Relaxed surfaces of AgHg2AlTe4 (I-42m)

Miller indices refer to the conventional cell with roughly a = 6.5 Å, c = 12.6 Å. A slab's termination, or an adsorbate's site, needn't be the most stable one. Unless it was free, the lattice is the bulk crystal's, which may come from another functional.

A (001) slab (2 Ag, 2 Al, 4 Hg and 8 Te atoms), relaxed in r2SCAN:
16
Lattice="6.4702 0 0 0 6.4702 0 0 0 27.0286" pbc="T T F"
Hg 0 3.235 8.632
Te 1.996 1.516 8.787
Te 4.474 4.954 8.787
Ag 0 0 10.197
Al 3.235 3.235 10.408
Te 4.868 1.718 11.831
Te 1.602 4.753 11.831
Hg 3.235 0 13.365
Hg 0 3.235 13.663
Te 1.633 1.518 15.197
Te 4.838 4.953 15.197
Al 0 0 16.621
Ag 3.235 3.235 16.831
Te 5.231 1.719 18.242
Te 1.239 4.752 18.242
Hg 3.235 0 18.397

A (101) slab (6 Ag, 6 Al, 12 Hg and 24 Te atoms), relaxed in r2SCAN:
48
Lattice="6.4702 0 0 0 14.1896 0 0 0 31.6753" pbc="T T F"
Te 5.247 5.141 7.798
Te 1.971 11.872 7.877
Ag 0.008 13.526 8.44
Hg 3.277 4.073 9.161
Te 1.63 7.571 9.228
Te 4.426 0.74 9.312
Hg 0.371 10.06 9.293
Al 6.412 5.711 10.039
Al 3.218 12.709 10.025
Te 1.316 3.569 10.896
Te 4.711 10.696 10.922
Hg 6.293 0.946 11.381
Hg 3.126 8.327 11.465
Te 4.902 6.243 12.142
Te 1.703 13.232 12.156
Ag 3.198 4.136 12.892
Ag 6.45 11.204 13.069
Te 4.964 2.097 13.704
Te 1.683 9.13 13.807
Hg 0.002 6.912 14.409
Hg 3.241 14.179 14.395
Te 1.57 4.667 15.13
Te 4.72 11.824 15.161
Al 6.461 2.669 15.821
Al 3.226 9.765 15.855
Te 1.485 0.61 16.514
Te 4.805 7.766 16.545
Hg 3.237 5.521 17.267
Hg 0.006 12.444 17.281
Te 4.918 3.304 17.869
Te 1.729 10.337 17.971
Ag 3.215 1.229 18.607
Ag 6.433 8.298 18.783
Te 1.667 6.19 19.533
Te 4.938 13.391 19.519
Hg 6.361 4.106 20.21
Hg 3.058 11.488 20.295
Te 1.476 1.738 20.754
Te 4.551 8.864 20.779
Al 3.177 6.723 21.636
Al 6.453 13.914 21.65
Hg 3.607 2.373 22.383
Te 4.865 4.862 22.447
Te 1.191 11.693 22.363
Hg 0.042 8.361 22.514
Ag 3.243 13.097 23.235
Te 5.207 0.561 23.798
Te 2.012 7.292 23.877

A (101) slab (8 Ag, 8 Al, 16 Hg and 32 Te atoms), relaxed in r2SCAN:
64
Lattice="6.4702 0 0 0 14.1896 0 0 0 37.4337" pbc="T T F"
Te 5.252 5.125 7.817
Te 1.969 11.877 7.873
Ag 0.006 13.536 8.429
Hg 3.286 4.061 9.188
Te 1.631 7.563 9.214
Te 4.422 0.747 9.302
Hg 0.375 10.055 9.28
Al 3.219 12.714 10.021
Al 6.419 5.711 10.054
Te 1.327 3.579 10.93
Te 4.713 10.696 10.908
Hg 6.306 0.965 11.352
Hg 3.137 8.319 11.442
Te 1.701 13.243 12.148
Te 4.909 6.248 12.156
Ag 3.21 4.141 12.937
Ag 6.452 11.211 13.049
Te 4.967 2.079 13.698
Te 1.687 9.133 13.776
Hg 0.004 6.939 14.43
Hg 3.244 14.149 14.4
Te 1.563 4.684 15.155
Te 4.739 11.819 15.158
Al 6.458 2.669 15.807
Al 3.224 9.766 15.827
Te 1.519 0.647 16.535
Te 4.779 7.76 16.558
Hg 3.223 5.509 17.315
Hg 6.461 12.548 17.294
Te 4.901 3.272 17.854
Te 1.674 10.35 17.885
Ag 3.217 1.197 18.692
Ag 6.452 8.286 18.742
Te 4.909 13.323 19.548
Te 1.666 6.211 19.58
Hg 6.458 3.974 20.119
Hg 3.225 11.124 20.14
Te 1.543 1.723 20.876
Te 4.754 8.836 20.899
Al 3.223 6.814 21.627
Al 6.459 13.907 21.607
Te 4.798 4.799 22.279
Te 1.504 11.854 22.275
Hg 3.239 2.544 23.003
Hg 0.009 9.524 23.034
Te 4.922 0.35 23.658
Te 1.732 7.404 23.736
Ag 3.217 12.462 24.385
Ag 6.446 5.342 24.497
Te 1.674 3.236 25.278
Te 4.936 10.43 25.285
Hg 6.372 1.164 25.992
Hg 3.071 8.518 26.081
Te 4.563 5.904 26.504
Te 1.478 12.977 26.526
Al 3.184 3.772 27.38
Al 6.454 10.959 27.413
Te 1.187 8.736 28.132
Te 4.866 1.92 28.22
Hg 0.051 5.422 28.245
Hg 3.61 13.617 28.154
Ag 3.241 10.137 29.005
Te 2.017 4.358 29.616
Te 5.204 11.795 29.56

A (110) slab (3 Ag, 3 Al, 6 Hg and 12 Te atoms), relaxed in r2SCAN with the first 8 atoms held:
24
Lattice="7.7976 0 0 -2.4287 7.4097 0 0 0 25.9346" pbc="T T F"
Ag 0 0 11.775
Te 2.591 1.067 11.775
Al 2.684 3.705 11.775
Te 5.162 4.615 11.775
Te 1.493 4.568 13.966
Hg 3.899 0 14.063
Hg -1.214 3.705 14.063
Te 6.606 0.864 14.159
Te 2.543 0.81 6.978
Te 5.391 4.74 6.978
Ag 3.097 3.406 7.787
Al -2.057 7.14 7.815
Hg 3.795 0.044 9.383
Te 6.545 0.907 9.432
Hg 6.509 3.79 9.383
Te 1.451 4.599 9.636
Te 2.463 0.991 16.316
Te 5.194 4.76 16.316
Al -2.424 7.406 16.364
Ag 2.474 3.857 16.543
Hg -0.727 3.6 18.004
Hg 1.722 6.98 18.004
Te 6.654 0.829 18.552
Te 1.582 4.503 19.098
